Relaxed surfaces of NaBa2InO4 (P4/mmm)

Miller indices refer to the conventional cell with roughly a = 4.2 Å, c = 8.7 Å. A slab's termination, or an adsorbate's site, needn't be the most stable one. Unless it was free, the lattice is the bulk crystal's, which may come from another functional.

A (102) slab (16 Ba, 8 In, 8 Na and 32 O atoms), relaxed in r2SCAN with the first 26 atoms held:
64
Lattice="8.3601 0 0 0 12.2309 0 0 0 28.0046" pbc="T T F"
Ba 2.09 0.305 12.199
Ba 6.27 0.305 12.199
Na 0 3.659 12.477
Na 4.18 3.659 12.477
In 0 9.775 12.477
O 2.09 9.775 12.477
In 4.18 9.775 12.477
O 6.27 9.775 12.477
Ba 2.09 7.014 12.755
Ba 6.27 7.014 12.755
O 0 5.227 13.944
O 4.18 5.227 13.944
O 0 8.346 14.002
O 4.18 8.346 14.002
O 0 11.466 14.06
O 4.18 11.466 14.06
Ba 2.09 9.679 15.25
Ba 6.27 9.679 15.25
Na 0 0.802 15.528
Na 4.18 0.802 15.528
In 0 6.918 15.528
O 2.09 6.918 15.528
In 4.18 6.918 15.528
O 6.27 6.918 15.528
Ba 2.09 4.157 15.806
Ba 6.27 4.157 15.806
O 0 2.247 8.235
O 2.2 0.325 9.309
O 6.16 0.325 9.309
In 0 0.68 9.49
Ba 1.923 3.325 9.54
Ba 6.437 3.325 9.54
O 4.18 4.467 9.625
Na 4.18 6.524 9.577
Na 0 6.588 9.636
In 4.18 0.585 9.679
Ba 2.091 9.778 9.822
Ba 6.27 9.778 9.822
O 0 4.688 10.428
O 0 11.134 10.612
O 0 8.329 10.809
O 4.18 11.048 10.771
O 4.18 8.212 10.859
O 0 1.733 11.398
O 4.18 1.802 11.378
O 0 2.66 16.627
O 4.18 2.728 16.607
O 0 8.481 17.146
O 0 5.644 17.234
O 4.18 8.363 17.196
O 4.18 5.559 17.393
O 4.18 12.005 17.577
Ba 2.089 6.915 18.182
Ba 6.271 6.915 18.182
In 0 3.876 18.325
Na 4.18 10.104 18.369
Na 0 10.168 18.427
O 0 12.226 18.38
Ba 2.257 1.137 18.464
Ba 6.103 1.137 18.464
In 4.18 3.781 18.515
O 1.98 4.136 18.695
O 6.38 4.136 18.695
O 4.18 2.214 19.77

A (210) slab (24 Ba, 12 In, 12 Na and 48 O atoms), relaxed in r2SCAN with the first 38 atoms held:
96
Lattice="9.3469 0 0 0 17.8554 0 0 0 27.0163" pbc="T T F"
Ba 2.804 2.639 11.639
O 7.478 4.464 11.639
Ba 2.804 6.289 11.639
Ba 2.804 11.566 11.639
O 7.478 13.392 11.639
Ba 2.804 15.217 11.639
Na 5.608 0 12.573
O 5.608 2.147 12.573
O 0.935 4.464 12.573
In 5.608 4.464 12.573
O 5.608 6.781 12.573
Na 5.608 8.928 12.573
O 5.608 11.075 12.573
O 0.935 13.392 12.573
In 5.608 13.392 12.573
O 5.608 15.708 12.573
Ba 8.412 2.639 13.508
O 3.739 4.464 13.508
Ba 8.412 6.289 13.508
Ba 8.412 11.566 13.508
O 3.739 13.392 13.508
Ba 8.412 15.217 13.508
Na 1.869 0 14.443
O 1.869 2.147 14.443
In 1.869 4.464 14.443
O 6.543 4.464 14.443
O 1.869 6.781 14.443
Na 1.869 8.928 14.443
O 1.869 11.075 14.443
In 1.869 13.392 14.443
O 6.543 13.392 14.443
O 1.869 15.708 14.443
Ba 4.673 2.639 15.378
O 0 4.464 15.378
Ba 4.673 6.289 15.378
Ba 4.673 11.566 15.378
O 0 13.392 15.378
Ba 4.673 15.217 15.378
O 3.603 12.41 7.544
O 3.453 6.087 8.046
Ba 0.782 6.052 8.23
Na 3.838 0.118 8.277
Ba 1.467 11.453 8.287
Na 3.645 8.248 8.406
O 4.202 2.246 8.804
In 3.725 4.224 8.77
In 3.739 13.967 8.755
O 8.178 4.509 8.894
O 8.057 13.46 8.9
O 4.095 15.958 9.107
O 2.589 9.577 9.726
O 1.9 4.369 9.82
O 1.973 13.457 9.84
Ba 6.746 11.619 9.878
Ba 6.591 2.569 9.954
Ba 6.69 15.326 9.987
Ba 6.8 6.355 10.072
O 9.335 6.887 10.436
Na 0.194 17.798 10.408
Na 0.573 9.066 10.511
O 4.795 13.374 10.542
O 4.782 4.58 10.568
O 9.264 11.199 10.64
In 9.345 13.535 10.588
In 9.333 4.115 10.654
O 9.213 2.009 10.957
O 9.227 15.771 11.042
O 7.598 6.843 15.974
O 7.612 10.936 16.059
O 7.56 2.271 16.377
In 7.479 4.607 16.428
In 7.491 13.042 16.362
O 2.696 13.508 16.448
Na 6.905 0.138 16.505
O 2.682 4.446 16.474
Na 7.284 8.871 16.609
O 7.49 15.815 16.58
Ba 0.677 15.283 16.944
Ba 0.787 6.398 17.029
Ba 0.732 2.691 17.138
Ba 0.887 11.497 17.062
O 5.504 4.529 17.177
O 5.578 13.297 17.196
O 4.888 0.649 17.29
O 3.382 7.03 17.909
O 8.768 4.532 18.116
O 8.646 13.436 18.122
O 3.275 11.174 18.213
In 3.752 13.151 18.246
In 3.739 5.039 18.261
Na 3.832 17.176 18.61
Ba 6.01 2.525 18.729
Na 3.639 9.045 18.74
Ba 6.696 14.98 18.786
O 4.024 15.015 18.97
O 3.874 3.483 19.473

A (101) slab (6 Ba, 3 In, 3 Na and 12 O atoms), relaxed in r2SCAN with the first 8 atoms held:
24
Lattice="4.1801 0 0 0 9.8578 0 0 0 26.1746" pbc="T T F"
In 0 2.27 11.686
O 2.09 2.27 11.686
O 0 4.368 12.668
Ba 2.09 9.589 12.805
O 0 1.384 13.578
Na 0 6.313 13.578
Ba 2.09 3.037 14.352
O 0 8.257 14.489
O 2.09 4.255 7.897
In 0 4.671 8.271
Ba 2.09 1.621 9.139
O 0 3.103 9.641
Na 0 8.25 9.614
O 0 6.164 9.664
O 0 0.343 10.477
Ba 2.09 4.909 10.941
O 2.09 0.429 15.372
In 0 0.254 15.555
O 0 5.655 15.815
Ba 2.09 7.309 16.161
O 0 2.058 16.87
Na 0 4.132 17.234
O 0 9.055 17.479
Ba 2.09 0.765 17.97

A (104) slab (24 Ba, 12 In, 12 Na and 48 O atoms), relaxed in r2SCAN with the first 34 atoms held:
96
Lattice="8.3601 0 0 0 18.9545 0 0 0 27.6131" pbc="T T F"
O 0 11.839 11.838
O 4.18 11.839 11.838
Ba 2.09 7.291 12.196
Ba 6.27 7.291 12.196
O 0 5.216 12.747
O 4.18 5.216 12.747
Na 0 0.518 12.822
Na 4.18 0.518 12.822
In 0 9.995 12.822
O 2.09 9.995 12.822
In 4.18 9.995 12.822
O 6.27 9.995 12.822
O 0 14.773 12.897
O 4.18 14.773 12.897
Ba 2.09 12.698 13.448
Ba 6.27 12.698 13.448
O 0 8.151 13.807
O 4.18 8.151 13.807
Ba 2.09 3.604 14.165
Ba 6.27 3.604 14.165
O 0 1.529 14.716
O 4.18 1.529 14.716
In 0 6.308 14.791
O 2.09 6.308 14.791
In 4.18 6.308 14.791
O 6.27 6.308 14.791
Na 0 15.785 14.791
Na 4.18 15.785 14.791
O 0 11.086 14.866
O 4.18 11.086 14.866
Ba 2.09 9.011 15.417
Ba 6.27 9.011 15.417
O 0 4.464 15.775
O 4.18 4.464 15.775
O 0 0.365 8.329
Ba 2.101 14.198 8.287
Ba 6.26 14.198 8.287
Na 0 8.07 8.839
Na 4.18 8.101 8.834
O 0 12.54 8.905
O 4.18 12.451 8.926
O 2.203 17.377 8.956
O 6.157 17.377 8.956
In 0 17.435 9.118
O 0 15.388 9.414
In 4.18 17.29 9.389
O 4.18 15.239 9.465
Ba 1.913 0.998 9.911
Ba 6.447 0.998 9.911
Ba 2.109 10.981 10.2
Ba 6.251 10.981 10.2
O 4.18 1.945 10.581
O 0 8.845 10.759
O 4.18 8.864 10.76
In 0 13.674 10.835
O 2.079 13.687 10.844
O 6.281 13.687 10.844
In 4.18 13.696 10.91
Na 4.18 3.989 11.049
Na 0 4.098 11.013
O 0 2.029 11.117
O 0 17.9 11.242
O 4.18 17.815 11.422
Ba 2.03 16.24 11.676
Ba 6.33 16.24 11.676
Ba 2.15 0.062 15.937
Ba 6.21 0.062 15.937
O 0 17.442 16.191
O 4.18 17.357 16.372
O 4.18 14.273 16.496
Na 4.18 12.204 16.6
Na 0 12.313 16.564
In 0 2.607 16.703
O 2.101 2.615 16.769
In 4.18 2.629 16.778
O 6.259 2.615 16.769
O 0 7.439 16.853
O 4.18 7.458 16.854
O 0 14.358 17.032
Ba 2.071 5.321 17.413
Ba 6.289 5.321 17.413
Ba 2.267 15.305 17.702
Ba 6.093 15.305 17.702
O 0 1.063 18.148
O 4.18 0.914 18.199
In 0 17.967 18.224
In 4.18 17.822 18.495
O 4.18 3.762 18.708
O 0 3.852 18.687
O 1.977 17.88 18.657
O 6.383 17.88 18.657
Na 0 8.202 18.779
Na 4.18 8.232 18.774
Ba 2.08 2.104 19.326
Ba 6.281 2.104 19.326
O 4.18 15.937 19.284

A (104) slab (24 Ba, 12 In, 12 Na and 48 O atoms), relaxed in r2SCAN with the first 34 atoms held:
96
Lattice="8.3601 0 0 0 18.9545 0 0 0 27.6131" pbc="T T F"
O 0 11.839 11.838
O 4.18 11.839 11.838
Ba 2.09 7.291 12.196
Ba 6.27 7.291 12.196
O 0 5.216 12.747
O 4.18 5.216 12.747
Na 0 0.518 12.822
Na 4.18 0.518 12.822
In 0 9.995 12.822
O 2.09 9.995 12.822
In 4.18 9.995 12.822
O 6.27 9.995 12.822
O 0 14.773 12.897
O 4.18 14.773 12.897
Ba 2.09 12.698 13.448
Ba 6.27 12.698 13.448
O 0 8.151 13.807
O 4.18 8.151 13.807
Ba 2.09 3.604 14.165
Ba 6.27 3.604 14.165
O 0 1.529 14.716
O 4.18 1.529 14.716
In 0 6.308 14.791
O 2.09 6.308 14.791
In 4.18 6.308 14.791
O 6.27 6.308 14.791
Na 0 15.785 14.791
Na 4.18 15.785 14.791
O 0 11.086 14.866
O 4.18 11.086 14.866
Ba 2.09 9.011 15.417
Ba 6.27 9.011 15.417
O 0 4.464 15.775
O 4.18 4.464 15.775
O 0 0.373 8.336
Ba 2.099 14.197 8.289
Ba 6.261 14.197 8.289
Na 0 8.018 8.861
Na 4.18 8.021 8.867
O 0 12.55 8.906
O 4.18 12.463 8.929
O 2.203 17.387 8.957
O 6.157 17.387 8.957
In 0 17.44 9.12
O 0 15.394 9.419
In 4.18 17.293 9.389
O 4.18 15.244 9.469
Ba 1.915 1.003 9.915
Ba 6.445 1.003 9.915
Ba 2.109 10.972 10.199
Ba 6.251 10.972 10.199
O 4.18 1.944 10.608
O 0 8.851 10.763
O 4.18 8.871 10.763
In 0 13.674 10.838
O 2.079 13.687 10.846
O 6.281 13.687 10.846
In 4.18 13.696 10.91
Na 4.18 3.996 11.044
Na 0 4.106 11.006
O 0 2.035 11.122
O 0 17.904 11.243
O 4.18 17.815 11.423
Ba 2.03 16.24 11.674
Ba 6.33 16.24 11.674
Ba 2.15 0.062 15.939
Ba 6.21 0.062 15.939
O 0 17.442 16.19
O 4.18 17.353 16.37
O 4.18 14.267 16.491
Na 4.18 12.197 16.607
Na 0 12.306 16.569
In 0 2.607 16.703
O 2.101 2.615 16.767
In 4.18 2.628 16.775
O 6.259 2.615 16.767
O 0 7.431 16.851
O 4.18 7.452 16.85
O 0 14.358 17.005
Ba 2.071 5.33 17.414
Ba 6.289 5.33 17.414
Ba 2.265 15.3 17.698
Ba 6.095 15.3 17.698
O 0 1.058 18.144
O 4.18 0.908 18.194
In 0 17.963 18.224
In 4.18 17.817 18.493
O 0 3.839 18.684
O 4.18 3.753 18.707
Na 0 8.281 18.746
O 1.977 17.87 18.656
O 6.383 17.87 18.656
Na 4.18 8.284 18.752
Ba 2.081 2.105 19.324
Ba 6.279 2.105 19.324
O 4.18 15.93 19.277

A (101) slab (12 Ba, 6 In, 6 Na and 24 O atoms), relaxed in r2SCAN with the first 20 atoms held:
48
Lattice="4.1801 0 0 0 19.7157 0 0 0 27.157" pbc="T T F"
In 0 2.27 11.686
O 2.09 2.27 11.686
In 0 12.128 11.686
O 2.09 12.128 11.686
O 0 4.368 12.668
O 0 14.226 12.668
Ba 2.09 9.589 12.805
Ba 2.09 19.447 12.805
O 0 1.384 13.578
Na 0 6.313 13.578
O 0 11.242 13.578
Na 0 16.171 13.578
Ba 2.09 3.037 14.352
Ba 2.09 12.895 14.352
O 0 8.257 14.489
O 0 18.115 14.489
In 0 0.498 15.471
O 2.09 0.498 15.471
In 0 10.355 15.471
O 2.09 10.355 15.471
O 2.09 4.307 7.847
In 0 4.732 8.216
Ba 2.09 1.683 9.109
Ba 2.09 11.558 9.232
O 0 6.22 9.618
Na 0 8.303 9.597
O 0 12.879 9.599
O 0 3.256 9.686
Na 0 18.187 9.873
O 0 0.534 10.346
Ba 2.09 4.931 10.843
O 0 10.048 10.785
Ba 2.09 15.006 11.034
O 0 16.607 11.18
O 0 15.734 15.977
Ba 2.09 17.336 16.123
Ba 2.09 7.694 16.314
O 0 2.578 16.372
O 0 12.092 16.811
Na 0 14.155 17.284
O 0 6.406 17.539
O 0 9.37 17.471
Na 0 4.323 17.56
O 0 19.463 17.558
Ba 2.09 1.068 17.925
Ba 2.09 10.942 18.048
In 0 7.894 18.941
O 2.09 8.318 19.31

A (103) slab (20 Ba, 10 In, 10 Na and 40 O atoms), relaxed in r2SCAN with the first 28 atoms held:
80
Lattice="8.3601 0 0 0 15.3935 0 0 0 27.9215" pbc="T T F"
Ba 2.09 13.933 11.811
Ba 6.27 13.933 11.811
O 0 6.423 12.073
O 4.18 6.423 12.073
Na 0 1.772 12.749
Na 4.18 1.772 12.749
O 0 9.469 12.749
O 4.18 9.469 12.749
O 0 12.516 13.424
O 4.18 12.516 13.424
Ba 2.09 5.005 13.686
Ba 6.27 5.005 13.686
In 0 7.767 13.961
O 2.09 7.767 13.961
In 4.18 7.767 13.961
O 6.27 7.767 13.961
Ba 2.09 10.528 14.236
Ba 6.27 10.528 14.236
O 0 3.018 14.498
O 4.18 3.018 14.498
O 0 6.064 15.173
O 4.18 6.064 15.173
Na 0 13.761 15.173
Na 4.18 13.761 15.173
O 0 9.11 15.848
O 4.18 9.11 15.848
Ba 2.09 1.6 16.11
Ba 6.27 1.6 16.11
Na 4.18 7.888 8.012
O 0 1.053 8.231
Ba 2.083 11.361 8.924
Ba 6.277 11.361 8.924
O 2.201 14.481 9.035
O 6.159 14.481 9.035
O 4.18 9.558 9.249
In 0 14.703 9.236
In 4.18 14.545 9.386
O 4.18 3.183 9.503
Ba 1.945 1.946 9.603
Ba 6.415 1.946 9.603
O 0 9.836 9.738
O 0 12.734 9.932
O 4.18 12.561 10.048
Na 4.18 4.997 10.516
Na 0 5.081 10.482
O 0 3.033 10.81
O 4.18 0.165 11.264
Ba 2.038 8.315 11.283
Ba 6.322 8.315 11.283
O 0 15.384 11.337
O 2.105 11.133 11.493
O 6.255 11.133 11.493
In 0 11.196 11.544
In 4.18 11.271 11.714
In 0 4.262 16.207
In 4.18 4.337 16.378
O 2.075 4.4 16.429
O 6.285 4.4 16.429
O 4.18 0.149 16.584
Ba 2.142 7.218 16.638
Ba 6.218 7.218 16.638
O 0 15.369 16.658
O 4.18 12.5 17.111
Na 0 10.536 17.406
Na 4.18 10.452 17.44
O 0 2.973 17.873
O 4.18 2.799 17.989
O 4.18 5.697 18.183
Ba 2.235 13.587 18.318
Ba 6.125 13.587 18.318
O 0 12.35 18.419
In 0 0.988 18.535
In 4.18 0.83 18.685
O 0 5.976 18.673
O 1.979 1.052 18.887
O 6.381 1.052 18.887
Ba 2.097 4.172 18.997
Ba 6.263 4.172 18.997
O 4.18 14.48 19.69
Na 0 7.645 19.91

A (105) slab (14 Ba, 7 In, 7 Na and 28 O atoms), relaxed in r2SCAN with the first 21 atoms held:
56
Lattice="4.1801 0 0 0 22.7273 0 0 0 26.8055" pbc="T T F"
O 0 21.547 11.673
Na 0 3.507 12.005
Ba 2.09 10.31 11.968
O 0 14.871 12.005
Ba 2.09 19.432 12.042
O 0 8.194 12.337
In 0 12.949 12.826
O 2.09 12.949 12.826
O 0 17.703 13.315
Ba 2.09 6.465 13.61
O 0 11.027 13.647
Na 0 22.39 13.647
Ba 2.09 15.588 13.684
O 0 4.35 13.979
In 0 9.105 14.468
O 2.09 9.105 14.468
O 0 13.859 14.957
Ba 2.09 2.621 15.253
O 0 7.182 15.289
Ba 2.09 11.744 15.326
Na 0 18.546 15.289
O 2.09 2.117 7.784
In 0 1.62 8.098
O 0 22.412 8.584
Na 0 11.25 8.745
Ba 2.09 17.596 8.753
O 0 15.923 9.187
Ba 2.09 4.222 9.348
O 2.09 20.429 9.519
In 0 20.648 9.645
O 0 2.217 10.122
O 0 5.187 10.214
O 0 18.658 10.18
Ba 2.09 0.319 10.335
Ba 2.09 14.186 10.306
Na 0.001 7.253 10.496
O 0 12.021 10.678
O 2.09 16.806 11.205
In 0 16.835 11.297
O 0 0.83 15.433
O 2.09 19.406 15.809
In 0 5.211 16.043
O 2.09 5.233 16.074
O 0 10.049 16.612
Na 0 15.094 16.701
Ba 2.09 21.704 16.698
Ba 2.09 7.824 17.005
O 0 3.374 17.158
O 0 17.078 17.441
In 0 1.296 17.621
O 2.09 1.699 17.883
Ba 2.09 18.231 17.94
O 0 6.146 18.098
O 0 21.997 18.063
Ba 2.09 4.354 18.553
Na 0.001 10.74 18.562

A (211) slab (24 Ba, 12 In, 12 Na and 48 O atoms), relaxed in r2SCAN with the first 36 atoms held:
96
Lattice="9.3469 0 0 1.8694 18.2426 0 0 0 26.7782" pbc="T T F"
In 3.739 5.902 11.559
O 8.412 5.902 11.559
O 4.673 15.023 11.559
In 9.347 15.023 11.559
O 3.739 3.634 12.034
O 9.347 12.755 12.034
Ba 6.543 7.88 12.1
Ba 2.804 17.001 12.1
Na 3.739 1.532 12.474
O 1.869 6.093 12.474
Na 9.347 10.654 12.474
O 7.478 15.214 12.474
Ba 6.543 4.307 12.848
Ba 2.804 13.428 12.848
O 9.347 8.552 12.914
O 5.608 17.674 12.914
O 4.673 6.285 13.389
In 9.347 6.285 13.389
In 5.608 15.406 13.389
O 10.282 15.406 13.389
O 9.347 4.017 13.864
Ba 2.804 8.263 13.93
O 5.608 13.138 13.864
Ba 8.412 17.384 13.93
Na 9.347 1.916 14.304
O 7.478 6.476 14.304
Na 5.608 11.037 14.304
O 3.739 15.598 14.304
Ba 2.804 4.69 14.678
O 5.608 8.935 14.744
Ba 8.412 13.811 14.678
O 1.869 18.057 14.744
O 0.935 6.668 15.219
In 5.608 6.668 15.219
In 1.869 15.789 15.219
O 6.543 15.789 15.219
O 8.43 11.714 8.055
O 2.443 14.031 8.09
In 7.504 13.412 8.33
Ba 10.686 16.103 8.552
Na 2.007 0.383 8.748
Na 7.75 9.713 8.682
O 7.744 7.05 8.771
Ba 5.153 7.742 8.918
O 5.855 14.227 9.037
O 3.762 16.612 9.339
O 8.701 14.68 9.412
Ba 10.588 12.468 9.504
Ba 4.205 3.408 9.562
In 3.818 14.426 9.628
O 2.554 5.311 9.771
In 7.516 5.297 9.751
O 2.491 1.8 10.211
O 7.486 3.299 10.161
O 6.207 9.601 10.223
Ba 1.044 7.359 10.347
Na 7.606 1.13 10.388
Ba 6.363 16.603 10.395
O 5.575 5.713 10.467
Na 4.148 10.236 10.657
O 3.709 12.379 10.657
O 1.919 14.836 10.77
O 3.55 8.051 10.908
O 9.338 17.315 11.133
Ba 1.078 3.689 11.277
Ba 6.317 12.8 11.381
Ba 8.638 8.891 15.397
Ba 4.53 18.002 15.501
O 5.618 4.376 15.645
O 2.058 13.64 15.87
O 3.689 6.855 16.008
O 1.899 9.312 16.121
Na 1.46 11.454 16.121
O 9.38 15.978 16.311
Na 5.48 2.318 16.39
Ba 8.592 5.088 16.384
Ba 4.564 14.331 16.432
O 5.6 0.149 16.617
O 1.247 1.648 16.567
O 8.748 12.09 16.556
O 3.054 16.38 17.007
In 7.439 16.394 17.027
Ba 8.881 0.04 17.216
In 1.79 7.265 17.15
Ba 4.367 9.222 17.274
O 1.846 5.079 17.439
O 6.254 7.011 17.366
O 9.1 7.463 17.742
Ba 9.802 13.948 17.86
Na 1.731 3.066 18.03
O 7.211 14.641 18.007
Na 7.205 11.978 18.096
Ba 4.269 5.588 18.226
In 7.451 8.279 18.448
O 3.165 7.66 18.688
O 6.526 9.977 18.723
